Relaxed surfaces of HfMoCB2 (P-6m2)

Miller indices refer to the conventional cell with roughly a = 3.1 Å, c = 12.0 Å. A slab's termination, or an adsorbate's site, needn't be the most stable one. Unless it was free, the lattice is the bulk crystal's, which may come from another functional.

A (0001) slab (8 B, 4 C, 4 Hf and 4 Mo atoms), relaxed in r2SCAN:
20
Lattice="3.0973 0 0 0 5.3647 0 0 0 27.1205" pbc="T T F"
B 0 5.197 7.737
B 1.549 4.596 7.753
Mo 0 3.577 9.244
Mo 1.549 0.867 9.254
C 0 1.809 10.365
C 1.549 4.477 10.402
Hf 0 0.017 11.762
Hf 1.549 2.69 11.766
B 1.549 0.903 13.555
B 0 1.801 13.557
B 0 3.585 13.565
B 1.549 4.484 13.564
Hf 0 0.008 15.354
Hf 1.549 2.699 15.358
C 0 1.795 16.718
C 1.549 4.492 16.756
Mo 1.549 0.894 17.877
Mo 0 3.55 17.867
B 0 1.913 19.368
B 1.549 2.514 19.384

A (0001) slab with B4Mo2 beyond the crystal's formula (12 B, 4 C, 4 Hf and 6 Mo atoms), relaxed in r2SCAN:
26
Lattice="3.0973 0 0 0 5.3647 0 0 0 30.3596" pbc="T T F"
Mo 1.549 0.933 7.911
B 0 5.301 9.046
B 0 1.877 9.132
B 1.549 2.732 9.08
B 1.549 4.437 9.091
Mo 1.549 0.823 10.798
Mo 0 3.641 10.774
C 0 1.773 11.978
C 1.549 4.46 12.017
Hf 1.549 2.667 13.366
Hf 0 5.352 13.399
B 1.549 0.886 15.18
B 0 1.776 15.18
B 0 3.56 15.18
B 1.549 4.453 15.18
Hf 1.549 2.667 16.994
Hf 0 5.352 16.961
C 1.549 4.46 18.343
C 0 1.773 18.381
Mo 1.549 0.823 19.561
Mo 0 3.641 19.586
B 0 1.877 21.228
B 1.549 2.732 21.28
B 1.549 4.437 21.268
B 0 5.301 21.314
Mo 1.549 0.933 22.449

A (0001) slab with B2 beyond the crystal's formula (6 B, 2 C, 2 Hf and 2 Mo atoms), relaxed in r2SCAN:
12
Lattice="3.0973 0 0 -1.5487 2.6824 0 0 0 27.1205" pbc="T T F"
B 0 0 7.477
B 0 1.788 7.515
Mo 1.549 0.894 9.168
C 0 1.788 10.375
Hf 0 0 11.776
B 1.549 0.894 13.56
B 0 1.788 13.56
Hf 0 0 15.345
C 0 1.788 16.745
Mo 1.549 0.894 17.952
B 0 0 19.643
B 0 1.788 19.606

A (0001) slab with CHfMo beyond the crystal's formula (6 B, 4 C, 4 Hf and 4 Mo atoms), relaxed in r2SCAN:
18
Lattice="3.0973 0 0 -1.5487 2.6824 0 0 0 36.0019" pbc="T T F"
Mo 1.549 0.894 7.686
C 0 1.788 8.735
Hf 0 0 10.148
B 1.549 0.894 11.949
B 0 1.788 11.924
Hf 0 0 13.689
C 0 1.788 15.14
Mo 1.549 0.894 16.38
B 0 0 18.001
B 0 1.788 18.001
Mo 1.549 0.894 19.622
C 0 1.788 20.862
Hf 0 0 22.313
B 1.549 0.894 24.052
B 0 1.788 24.077
Hf 0 0 25.854
C 0 1.788 27.267
Mo 1.549 0.894 28.316
